Relaxed structures: amorphous SiO2/HfO2 with an oxide layer of 50% Eu and 50% Ta

Each slab has the added oxide between SiO2 below and HfO2 above. Learned potentials melted, quenched and relaxed it. DFT then relaxed only its middle, for up to 12 steps.

A slab (Eu4Hf24O112Si24Ta4), relaxed in r2SCAN:
168
Lattice="10.5 0 0 0 10.5 0 0 0 29" pbc="T T F"
O 0.84 8.941 5.101
O 9.098 7.178 5.344
O 5.346 7.885 5.42
O 3.725 9.862 5.365
O 8.989 4.465 5.606
O 6.382 10.398 5.555
O 1.665 0.791 5.668
O 8.192 1.866 5.761
O 2.261 3.598 5.833
O 4.191 5.452 5.797
O 6.791 5.821 5.821
Si 2.143 9.735 5.806
Si 9.937 8.491 5.88
Si 5.168 9.394 5.988
O 8.937 9.77 5.97
Si 8.383 5.905 6.09
Si 5.375 6.476 6.219
Si 7.77 0.373 6.269
Si 1.586 2.216 6.43
Si 9.028 3.075 6.458
O 0.037 2.566 6.636
Si 2.922 4.879 6.624
O 1.899 6.135 6.863
O 2.336 8.826 7.167
O 10.449 7.977 7.335
Si 1.474 7.513 7.643
O 5.347 9.317 7.617
O 8.534 5.994 7.716
O 2.355 1.893 7.817
O 5.153 6.781 7.816
O 7.542 0.557 7.865
O 8.458 3.424 7.956
O 3.437 4.273 8.055
Si 5.214 8.133 8.731
Si 8.52 4.809 8.826
Si 2.932 2.97 8.87
O 1.338 7.385 9.226
Si 7.934 0.9 9.408
O 6.896 4.529 9.396
O 4.473 2.67 9.474
O 6.679 7.961 9.464
O 9.481 1.324 9.729
O 3.976 8.136 9.789
O 1.85 3.468 9.92
Si 5.913 3.356 10.008
O 6.873 1.971 10.115
O 9.477 4.956 10.095
O 9.406 7.903 10.334
O 7.741 10.063 10.334
Si 0.531 8.227 10.39
O 0.544 9.835 10.399
Si 7.847 8.444 10.485
Si 10.359 0.693 11.029
Si 3.295 7.513 11.17
O 3.665 5.932 11.264
O 1.198 1.554 11.437
Si 1.615 3.101 11.475
O 5.446 3.938 11.473
O 1.685 7.787 11.509
Si 9.439 4.525 11.711
O 7.377 7.889 11.931
O 8.338 3.46 12.036
O 0.455 4.016 12.087
Si 4.197 4.688 12.203
O 9.397 0.592 12.284
O 2.958 3.546 12.299
O 4.015 8.304 12.379
O 5.494 0.154 12.494
Eu 7.382 1.508 12.578
O 9.415 5.886 12.639
Si 4.796 9.442 13.211
Si 7.487 7.958 13.527
O 4.354 5.15 13.733
O 6.063 8.605 14.013
O 8.678 8.971 13.959
O 6.364 2.606 14.199
O 1.239 6.241 14.357
O 7.566 6.57 14.4
Ta 9.832 6.075 14.508
O 3.942 9.614 14.603
O 1.928 2.139 14.824
Eu 2.466 4.316 14.752
Eu 2.163 8.18 15.255
O 0.722 9.882 15.305
O 9.765 4.518 15.408
O 7.236 0.318 15.463
O 9.544 1.104 15.706
O 9.884 7.579 15.709
Ta 9.101 9.718 15.722
Hf 5.712 9.543 15.947
Ta 0.905 1.258 16.042
Ta 6.283 2.246 15.975
Hf 6.104 5.971 15.952
O 5.48 4.107 16.182
O 4.729 7.551 16.157
O 4.883 0.884 16.32
O 7.637 8.628 16.567
O 2.985 4.767 16.731
O 7.874 2.829 16.753
O 7.834 5.873 17.024
O 0.546 2.881 17.178
O 2.12 7.932 17.416
Hf 9.254 3.996 17.541
O 9.946 9.288 17.581
O 1.738 0.577 17.679
Hf 9.119 7.407 17.692
O 10.325 5.794 17.942
O 5.424 6.006 17.912
O 5.374 9.333 17.925
O 5.665 2.512 18.133
Hf 4.224 4.191 18.153
Hf 4.01 7.657 18.26
Eu 4.016 0.823 18.453
O 2.913 2.797 18.84
O 7.822 0.396 18.932
O 9.344 2.447 18.908
Hf 1.165 9.41 18.991
O 3.155 5.942 19.074
Hf 0.886 2.319 19.189
O 7.891 4.316 19.152
O 3.116 9.296 19.227
O 7.887 7.638 19.267
Hf 7.274 2.253 19.401
Hf 1.244 5.926 19.414
Hf 6.706 5.868 19.485
Hf 6.731 9.407 19.479
O 0.328 7.687 19.776
O 0.443 0.526 19.938
O 0.497 4.178 19.93
O 5.374 7.641 19.924
O 5.568 0.603 20.008
O 5.372 4.368 19.951
O 1.47 2.395 21.56
O 6.718 2.406 21.552
O 1.472 5.901 21.559
O 6.721 5.892 21.552
O 1.468 9.397 21.56
O 6.716 9.394 21.551
O 4.192 2.399 21.747
O 9.444 2.399 21.746
O 4.195 5.898 21.744
O 4.19 9.399 21.747
O 9.442 9.399 21.746
O 9.447 5.9 21.751
Hf 0.061 0.649 22.042
Hf 5.308 0.649 22.035
Hf 0.064 4.149 22.042
Hf 5.315 4.149 22.037
Hf 0.063 7.65 22.044
Hf 5.31 7.649 22.034
Hf 2.729 2.397 23.142
Hf 7.976 2.398 23.136
Hf 2.732 5.897 23.14
Hf 7.976 5.896 23.138
Hf 2.726 9.397 23.143
Hf 7.974 9.397 23.135
O 1.435 0.647 23.514
O 6.685 0.65 23.5
O 1.44 4.15 23.512
O 6.688 4.15 23.513
O 1.438 7.65 23.516
O 6.686 7.646 23.504
O 3.878 0.648 23.567
O 9.125 0.648 23.564
O 3.882 4.148 23.565
O 9.129 4.146 23.566
O 3.88 7.647 23.563
O 9.127 7.65 23.567

A slab (Eu4Hf24O112Si24Ta4), relaxed in r2SCAN:
168
Lattice="10.5 0 0 0 10.5 0 0 0 30" pbc="T T F"
O 9.739 0.756 5.4
O 1.187 9.284 5.529
O 9.006 8.667 5.727
O 8.738 3.546 5.826
O 8.251 6.157 5.811
Si 10.173 9.781 5.986
O 3.973 8.956 6.129
O 6.047 0.08 6.245
O 2.245 6.961 6.186
Si 9.345 2.083 6.31
O 5.645 2.652 6.336
O 3.972 4.904 6.335
O 6.487 8.022 6.398
Si 2.411 8.58 6.401
Si 8.047 7.609 6.524
Si 8.325 4.835 6.748
Si 5.438 9.182 6.804
O 3.032 2.526 6.854
Si 6.451 1.424 7.048
O 0.265 2.458 6.976
Si 4.377 3.445 6.968
Si 2.793 5.747 7.115
O 8.058 1.578 7.17
Si 1.647 2.975 7.609
O 1.712 4.614 7.586
O 6.914 4.845 7.595
O 10.213 9.863 7.607
O 9.506 5.06 7.861
O 2.159 9.079 7.937
O 8.411 7.379 8.133
O 3.34 6.514 8.427
O 5.422 9.258 8.447
O 4.755 3.789 8.528
O 0.404 7.352 8.53
O 5.941 1.275 8.581
Si 0.667 8.96 8.551
Si 9.608 6.411 8.759
O 1.731 2.239 9.038
Si 6.05 4.673 8.976
Si 5.929 10.432 9.442
O 5.503 6.019 9.681
Si 4.038 6.667 9.882
O 7.477 10.304 9.987
O 6.857 3.88 10.112
O 0.728 9.42 10.071
O 9.373 6.031 10.301
O 0.13 3.723 10.442
Si 1.149 2.479 10.533
O 4.367 8.101 10.512
O 5.065 10.463 10.822
O 3.034 6.059 11.011
O 0.291 1.223 11.138
Si 10.013 4.931 11.319
Si 0.235 10.131 11.41
O 2.385 2.834 11.507
Si 7.718 9.967 11.549
Si 5.033 9.015 11.659
O 9.244 9.493 11.744
O 6.654 8.828 11.982
Eu 6.922 3.13 12.081
O 0.706 5.722 12.067
O 8.894 4.338 12.33
Si 2.241 6.077 12.415
O 7.591 0.854 12.479
O 3.141 0.582 12.637
Si 3.279 2.162 12.685
O 0.963 9.636 12.735
O 4.755 2.847 12.767
O 4.299 8.736 13.036
O 3.062 5.192 13.495
O 1.991 7.389 13.467
Hf 2.711 9.583 13.88
O 0.297 3.993 14.115
Si 7.813 0.803 14.187
O 2.621 2.533 14.155
O 6.95 4.251 14.161
Eu 10.044 8.423 14.208
O 9.04 6.385 14.291
Ta 8.884 4.585 14.461
O 8.533 9.934 14.538
O 8.61 2.132 14.633
O 6.247 0.914 14.679
Eu 4.749 4.034 14.823
Si 1.465 3.293 14.973
Hf 2.54 6.367 15.216
O 3.81 0.04 15.292
O 1.153 9.472 15.327
O 4.578 6.117 15.68
O 2.397 4.379 15.852
O 3.089 8.149 16.044
O 0.776 2.605 16.242
O 0.876 6.384 16.24
Ta 5.267 0.578 16.285
O 9.234 4.414 16.332
O 4.667 2.47 16.594
Eu 9.255 1.875 16.912
O 7.204 0.687 17.078
O 5.591 9.285 17.062
Hf 4.545 7.508 17.198
Hf 0.715 4.643 17.32
Hf 1.761 9.53 17.289
O 10.463 0.149 17.545
O 2.705 0.677 17.744
O 3.62 5.903 18.113
Hf 3.66 2.292 18.35
O 9.907 3.39 18.547
O 3.424 8.575 18.497
O 2.071 3.621 18.566
O 5.162 0.877 18.689
O 7.468 8.537 18.85
O 0.648 8.664 18.827
Ta 6.775 10.301 18.771
O 0.218 5.803 18.943
O 7.095 5.809 19.156
O 8.302 0.702 19.38
Hf 8.871 5.069 19.399
Hf 10.184 10.381 19.544
O 4.563 3.621 19.624
Ta 3.599 5.231 19.864
O 0.871 1.295 20.11
Hf 0.625 3.162 20.326
O 4.976 6.558 20.384
O 2.357 6.731 20.449
Hf 7.071 7.381 20.417
Hf 0.437 7.516 20.471
Hf 3.725 8.336 20.461
O 9.015 6.669 20.616
O 5.716 9.142 20.645
O 9.327 3.955 20.934
O 9.503 9.132 20.898
O 2.217 4.19 20.954
O 2.057 9.22 20.957
O 0.424 2.726 22.544
O 3.949 2.727 22.547
O 7.437 2.724 22.55
O 0.439 7.977 22.542
O 3.959 7.978 22.54
O 7.449 7.975 22.545
O 0.44 0.004 22.735
O 3.945 0.006 22.733
O 7.443 0.006 22.742
O 0.442 5.252 22.742
O 3.947 5.253 22.743
O 7.443 5.255 22.748
Hf 2.192 4.146 23.027
Hf 5.695 4.14 23.036
Hf 9.189 4.139 23.033
Hf 2.193 9.395 23.02
Hf 5.695 9.391 23.023
Hf 9.191 9.39 23.026
Hf 0.436 1.477 24.127
Hf 3.941 1.476 24.128
Hf 7.439 1.477 24.135
Hf 0.445 6.729 24.128
Hf 3.95 6.731 24.127
Hf 7.448 6.731 24.134
O 2.19 0.336 24.545
O 2.184 2.776 24.494
O 5.689 2.774 24.512
O 9.183 2.774 24.511
O 2.2 8.029 24.491
O 5.7 8.027 24.503
O 9.196 8.026 24.505
O 5.687 0.331 24.551
O 9.192 0.331 24.553
O 2.196 5.589 24.551
O 5.694 5.585 24.559
O 9.198 5.584 24.557

A slab (Eu4Hf24O112Si24Ta4), relaxed in r2SCAN:
168
Lattice="10.5 0 0 0 10.5 0 0 0 29" pbc="T T F"
O 8.508 2.124 5.111
O 8 7.351 5.121
O 0.157 7.94 5.078
O 2.84 7.321 5.161
O 0.565 1.267 5.265
O 5.411 6.386 5.326
O 2.162 9.77 5.275
O 5.884 2.443 5.35
O 3.276 1.653 5.481
O 7.429 4.682 5.479
O 9.048 9.944 5.476
Si 9.534 1 5.744
Si 1.643 8.293 5.658
Si 9.2 8.319 5.728
Si 7.337 3.072 5.784
Si 6.974 6.236 5.797
Si 1.981 0.748 5.89
Si 3.934 6.487 6.02
O 3.195 5.057 6.245
Si 4.66 1.943 6.3
O 4.979 0.571 7.116
O 9.583 1.3 7.347
O 9.196 7.953 7.33
O 1.437 8.235 7.255
O 7.467 2.858 7.392
O 4.41 3.12 7.389
O 7.012 6.582 7.398
O 1.915 0.639 7.536
Si 3.121 4.091 7.533
O 4.149 7.168 7.462
O 1.792 3.168 7.665
O 7.395 0.229 7.962
Si 8.22 1.629 8.15
Si 5.835 0.018 8.369
Si 8.152 7.243 8.359
O 5.477 8.986 8.508
Si 1.863 1.843 8.627
Si 4.295 7.982 8.804
O 3.651 4.884 8.879
Si 1.478 8.205 8.886
O 8.813 6.027 9.183
O 2.978 8.831 9.197
O 3.268 2.071 9.408
O 7.6 8.274 9.432
O 0.241 9.023 9.547
O 8.347 2.002 9.702
O 6.402 5.069 9.723
O 5.417 0.712 9.782
O 1.583 6.824 9.772
O 0.915 1.391 9.874
Si 4.799 5.327 9.934
O 4.605 6.97 10.067
Si 7.859 5.508 10.397
Si 4.061 1.207 10.495
O 8.703 4.286 11.008
O 2.988 0.129 11.112
Si 8.236 2.746 11.128
Si 7.44 8.316 11.06
Si 10.219 8.938 11.119
O 4.516 4.58 11.348
Si 1.431 0.832 11.369
Si 1.264 6.561 11.406
O 7.566 6.712 11.454
O 8.689 9.278 11.453
O 10.371 7.399 11.599
O 6.123 8.981 11.6
O 6.724 2.947 11.678
O 4.373 2.048 11.817
O 1.309 5.033 11.763
O 0.6 10.049 11.88
Si 5.265 3.351 12.141
O 9.041 1.917 12.242
Eu 4.136 8.597 12.254
O 1.514 1.972 12.436
O 2.213 7.446 12.463
Eu 2.362 3.794 13.236
O 4.906 3.657 13.661
O 4.676 6.907 13.729
Ta 8.855 2.062 14.163
O 3.273 9.327 14.197
O 7.058 2.027 14.631
O 2.22 5.738 14.575
Ta 2.318 7.632 14.647
O 9.346 3.78 14.666
O 9.909 1.02 15.194
O 1.793 3.175 15.32
O 7.003 5.535 15.33
Ta 5.488 6.765 15.399
O 6.031 8.52 15.48
Hf 5.62 3.375 15.552
O 0.907 8.028 15.7
O 4.413 4.932 16.036
Eu 4.39 10.147 16.039
O 3.632 7.548 16.161
O 4.483 1.988 16.288
Hf 8.682 4.668 16.33
Hf 2.287 4.723 16.379
O 0.451 5.55 16.668
O 7.085 3.482 16.932
Eu 0.502 1.661 17.146
O 2.561 0.508 17.582
O 8.754 6.078 17.722
O 5.817 6.797 17.736
O 8.982 0.756 17.846
O 9.388 3.45 17.826
Hf 0.293 7.22 17.841
O 2.087 3.277 17.934
O 5.007 9.329 17.978
O 2.008 8.34 18.135
O 9.086 8.422 18.185
O 2.902 5.76 18.301
Hf 3.892 7.517 18.296
Hf 3.734 1.987 18.418
Hf 7.637 2.096 18.447
O 5.694 1.478 18.462
Ta 7.443 7.247 18.653
O 0.521 0.6 19.295
O 0.392 5.93 19.369
Hf 9.284 10.041 19.515
Hf 2.013 4.486 19.645
Hf 9.234 4.65 19.619
Hf 2.056 9.855 19.551
Hf 5.631 10.26 19.682
O 3.739 0.582 19.877
O 7.517 0.579 19.879
O 7.118 8.633 19.93
O 3.646 3.313 19.972
O 7.74 3.299 19.977
O 7.669 6.033 19.963
O 0.343 3.448 20.107
O 3.841 8.414 20.064
O 0.357 8.694 20.074
O 2.125 4.538 21.704
O 5.622 4.544 21.701
O 9.123 4.538 21.699
O 2.126 9.786 21.703
O 5.623 9.793 21.699
O 9.12 9.789 21.7
O 2.122 2.009 21.895
O 5.622 2.016 21.894
O 9.124 2.012 21.896
O 2.122 7.259 21.897
O 5.623 7.266 21.9
O 9.123 7.261 21.89
Hf 0.374 3.126 22.185
Hf 3.872 3.129 22.185
Hf 7.373 3.13 22.182
Hf 0.373 8.375 22.182
Hf 3.871 8.378 22.187
Hf 7.373 8.38 22.183
Hf 2.122 0.539 23.287
Hf 5.622 0.543 23.284
Hf 9.121 0.541 23.285
Hf 2.122 5.789 23.289
Hf 5.622 5.793 23.288
Hf 9.122 5.792 23.282
O 0.372 1.687 23.714
O 3.872 1.689 23.711
O 7.371 1.69 23.709
O 0.372 4.496 23.656
O 3.874 4.497 23.66
O 7.373 4.498 23.656
O 0.37 6.938 23.711
O 3.87 6.939 23.715
O 7.375 6.94 23.71
O 0.371 9.745 23.654
O 3.874 9.747 23.66
O 7.373 9.748 23.658

A slab (Eu4Hf24O112Si24Ta4), relaxed in r2SCAN:
168
Lattice="10.5 0 0 0 10.5 0 0 0 30" pbc="T T F"
O 2.934 7.616 5.282
O 2.021 5.082 5.435
O 2.283 10.496 5.65
O 10.009 3.853 5.801
O 4.697 5.555 5.84
Si 3.159 6.142 5.966
O 1.854 2.555 6.055
O 7.084 4.106 6.056
Si 1.091 3.98 6.234
Si 2.674 8.983 6.164
O 6.705 0.15 6.414
Si 2.622 1.268 6.634
O 4.266 1.364 6.622
Si 8.585 3.684 6.647
O 9.384 10.019 6.611
Si 6.032 5.204 6.73
O 4.204 9.258 6.741
Si 5.177 0.056 7.021
O 8.49 2.088 6.991
O 6.965 6.523 6.983
O 1.292 8.655 6.995
Si 8.154 0.487 7.142
O 9.471 7.399 7.214
Si 10.236 8.835 7.407
O 2.877 6.383 7.553
O 1.141 4.42 7.8
O 8.774 4.814 7.827
Si 8.352 6.4 7.846
O 2.164 1.002 8.194
O 5.543 4.683 8.204
Si 2.068 5.465 8.616
O 5.476 10.496 8.584
O 8.065 0.122 8.72
O 10.206 9.215 8.987
O 8.069 6.535 9.446
O 3.253 4.866 9.532
O 1.306 6.587 9.546
Si 2.439 0.218 9.608
O 2.439 9.101 9.579
Si 6.71 10.351 9.586
Si 4.851 4.574 9.669
O 4.797 3.103 10.329
O 6.752 8.901 10.269
O 0.981 0.589 10.47
O 3.643 0.773 10.485
Si 1.808 7.833 10.485
Si 10.332 9.773 10.488
O 5.799 5.552 10.558
O 6.717 0.939 10.772
Si 7.391 5.882 10.798
O 9.153 0.023 11.21
Si 3.863 2.196 11.302
O 8.103 4.5 11.304
O 0.539 8.548 11.253
O 2.276 2.688 11.376
O 10.175 2.888 11.374
O 2.856 7.334 11.561
Si 0.911 1.913 11.711
O 7.509 7.066 11.915
Si 6.689 8.472 11.861
Si 7.794 0.589 11.95
Si 8.87 3.402 12.235
O 5.177 8.237 12.225
O 8.079 2.013 12.627
O 7.275 9.752 12.71
O 4.429 2.076 12.762
Si 3.781 7.748 12.852
O 0.731 1.127 13.071
O 9.301 4.052 13.634
O 4.01 6.414 13.728
O 3.178 8.976 13.685
O 9.646 9.902 14.715
Hf 4.34 2.328 14.766
Ta 0.733 0.525 14.995
O 2.58 1.206 15.047
O 3.105 4.156 14.967
O 5.955 3.325 15.108
O 5.116 0.396 15.211
O 7.67 5.846 15.431
O 1.79 6.907 15.424
Ta 8.841 4.486 15.462
Ta 3.491 5.991 15.547
Hf 3.508 9.625 15.549
O 7.255 8.764 15.649
Si 8.776 9.262 15.927
O 1.542 9.637 16.013
O 0.135 1.842 16.112
O 4.325 7.786 16.087
O 10.441 5.117 16.263
O 8.166 3.052 16.406
Eu 1.761 3.362 16.675
O 9.672 8.082 16.688
O 4.064 2.638 16.885
O 4.88 5.3 16.862
Hf 6.285 10.383 16.863
O 8.406 0.007 16.951
Hf 6.052 3.514 17.066
Ta 0.732 6.94 17.065
Eu 6.539 6.954 17.146
O 2.411 5.491 17.305
O 4.283 10.066 17.493
O 6.361 1.637 17.812
O 7.363 4.83 17.976
O 6.728 8.973 18.232
Eu 8.751 1.799 18.431
O 1.877 7.741 18.356
O 10.437 6.276 18.7
O 2.299 3.344 18.82
O 10.03 0.07 18.924
O 10.007 3.607 18.88
Hf 3.696 5.146 18.928
Eu 3.857 1.594 19.01
O 4.742 6.942 19.035
Hf 3.545 8.819 19.026
O 7.802 7.053 19.316
O 2.322 10.347 19.272
O 5.075 3.818 19.365
Hf 8.752 5.207 19.365
Hf 8.469 9.287 19.359
O 7.634 0.559 19.992
O 5.059 9.474 20.144
Hf 0.908 3.45 20.417
O 10.36 8.597 20.369
O 2.425 5.276 20.498
Hf 0.981 7.002 20.487
Hf 0.718 0.111 20.557
Hf 6.114 7.486 20.588
O 2.152 1.791 20.784
O 2.8 8.146 20.806
O 10.121 1.846 20.938
O 7.687 4.439 20.859
O 4.87 1.702 20.971
O 10.238 5.244 20.985
O 7.553 8.938 21.07
Hf 5.867 3.643 21.519
Hf 6.087 0.106 21.583
O 5.063 5.738 21.579
O 7.456 6.83 22.087
O 6.943 2.127 22.215
O 5.451 8.421 22.296
O 1.924 10.229 22.295
O 1.559 3.585 22.42
O 1.778 6.844 22.434
O 9.935 10.204 22.418
Hf 3.135 1.593 22.557
Hf 8.741 1.45 22.709
O 4.184 3.411 22.709
Hf 3.078 5.205 22.734
Hf 8.774 5.272 22.674
O 9.821 7.063 22.672
Hf 3.366 8.629 22.743
O 9.43 3.368 22.913
O 4.362 0.053 22.981
Hf 8.437 8.572 23.079
O 7.434 10.366 23.077
O 6.865 4.785 23.454
Hf 5.992 6.649 23.533
O 3.996 6.796 23.795
Hf 0.742 10.302 24.007
Hf 0.566 3.417 24.114
Hf 0.681 6.955 24.133
O 1.954 1.634 24.22
O 9.95 1.452 24.401
O 1.947 5.06 24.442
O 2.035 8.681 24.373
O 9.971 5.243 24.454
O 7.267 7.776 24.485
O 10.008 8.713 24.558

A slab (Eu4Hf24O112Si24Ta4), relaxed in r2SCAN:
168
Lattice="10.5 0 0 0 10.5 0 0 0 30" pbc="T T F"
O 0.076 7.246 5.332
O 2.615 6.814 5.507
O 3.907 4.44 5.912
O 7.717 6.801 5.861
O 5.443 2.107 5.998
O 6.523 4.466 6.049
O 1.752 9.341 5.973
O 5.176 6.732 6.15
Si 1.427 7.761 6.083
O 3.986 0.092 6.158
Si 3.738 6.014 6.34
Si 9.23 7.217 6.261
O 6.92 10.473 6.344
O 9.103 8.836 6.446
Si 5.208 3.607 6.475
Si 6.545 5.991 6.617
Si 5.449 0.635 6.678
Si 2.524 10.424 6.905
O 1.488 1.186 7.131
Si 8.323 10.082 7.114
O 9.348 0.839 7.316
O 10.342 3.313 7.345
O 9.539 5.99 7.305
O 1.266 7.563 7.7
Si 0.108 1.765 7.825
O 3.376 6.123 7.925
O 5.057 3.62 8.091
Si 10.142 4.735 8.125
O 5.37 0.556 8.297
O 6.45 5.825 8.267
O 2.964 9.984 8.424
O 7.96 9.428 8.541
O 1.083 5.178 8.736
Si 2.001 6.512 8.696
Si 5.653 4.68 9.155
Si 4.172 0.146 9.303
O 9.13 4.43 9.294
O 0.303 1.904 9.383
O 6.757 3.847 10.053
O 2.201 7.263 10.095
Si 8.369 9.47 10.145
O 3.4 1.193 10.233
O 4.483 5.094 10.216
O 4.882 9.48 10.193
O 8.782 7.939 10.54
O 9.483 0.074 10.55
Si 8.272 4.033 10.569
Si 10.142 1.543 10.794
O 9.02 2.688 11.194
O 7.178 9.9 11.241
O 6.415 7.349 11.334
O 2.739 3.337 11.383
Si 2.588 1.745 11.545
O 8.342 5.377 11.501
Si 5.464 8.663 11.459
Si 3.814 4.54 11.639
Si 7.98 6.978 11.644
Si 2.644 7.24 11.639
O 0.97 1.413 11.716
O 4.029 7.991 11.951
O 2.731 5.713 12.117
O 1.655 8.07 12.626
O 4.909 4.146 12.693
Si 6.884 0.053 12.811
O 3.29 1.087 12.836
O 5.586 9.487 12.921
O 6.38 1.513 12.991
O 8.524 7.318 13.101
Eu 0.069 6.803 13.543
Eu 3.369 9.458 13.762
O 8.058 10.1 13.849
Eu 4.669 2.537 14.162
O 2.917 3.832 14.79
O 10.327 8.479 15.016
O 3.959 7.765 15.094
O 0.811 5.649 15.242
O 0.376 2.989 15.276
O 3.855 0.531 15.359
Si 1.526 4.165 15.459
Ta 8.821 9.491 15.521
O 7.453 8.289 15.986
O 6.155 2.156 16.051
O 8.858 0.874 16.267
O 2.356 9.01 16.78
Ta 4.033 7.571 16.904
Ta 3.286 0.107 17.073
Hf 0.188 2.329 17.134
O 1.609 3.966 17.122
O 5.764 6.643 17.115
Eu 0.543 7.394 17.115
O 1.812 1.222 17.192
O 5.002 9.397 17.224
Ta 7.438 1.864 17.254
O 2.586 6.447 17.321
Si 7.282 7.261 17.284
O 9.448 9.147 17.347
O 8.736 3.293 17.381
O 8.626 6.343 17.422
O 7.141 8.179 18.69
O 7.325 0.393 18.76
O 10.263 0.93 18.841
O 6.603 2.788 18.758
O 4.009 0.568 18.883
O 3.748 3.191 18.906
O 0.254 5.851 18.915
O 0.259 3.371 18.968
Hf 2.131 4.516 18.997
Hf 9.033 4.657 18.975
O 3.825 8.295 19.053
O 3.892 5.598 19.225
Hf 5.465 9.596 19.249
O 7.137 5.391 19.262
O 0.497 8.556 19.316
Hf 9.293 9.717 19.252
Hf 5.41 4.293 19.513
O 8.758 3.082 20.39
Hf 3.585 1.846 20.488
Hf 7.188 1.783 20.541
Hf 0.216 1.982 20.517
Hf 7.249 7.028 20.536
O 1.982 3.221 20.644
Hf 3.901 7.035 20.56
Hf 0.131 7.076 20.553
O 8.866 8.269 20.668
O 5.634 8.256 20.777
O 5.533 0.445 20.914
O 9.045 5.758 20.914
O 1.988 6.168 20.903
O 8.946 0.543 20.996
O 1.915 0.707 20.991
O 5.431 2.992 20.971
O 5.494 5.762 21.068
O 0.231 6.976 22.634
O 3.714 6.976 22.635
O 7.225 6.97 22.632
O 0.228 1.728 22.653
O 3.719 1.728 22.652
O 7.225 1.724 22.65
O 0.226 4.446 22.846
O 3.726 4.447 22.846
O 7.226 4.441 22.836
O 0.229 9.7 22.836
O 3.725 9.701 22.836
O 7.226 9.696 22.829
Hf 1.976 0.319 23.133
Hf 5.477 0.314 23.128
Hf 8.978 0.314 23.129
Hf 1.976 5.564 23.124
Hf 5.477 5.558 23.119
Hf 8.976 5.557 23.119
Hf 0.226 2.977 24.24
Hf 3.726 2.977 24.239
Hf 7.226 2.975 24.236
Hf 0.228 8.224 24.22
Hf 3.724 8.225 24.221
Hf 7.227 8.222 24.215
O 1.975 1.681 24.615
O 5.476 1.679 24.606
O 8.976 1.677 24.608
O 1.975 6.931 24.599
O 5.474 6.929 24.586
O 8.977 6.926 24.587
O 5.478 9.37 24.647
O 8.975 9.367 24.645
O 1.976 4.126 24.659
O 5.479 4.123 24.658
O 8.973 4.122 24.657
O 1.976 9.374 24.652
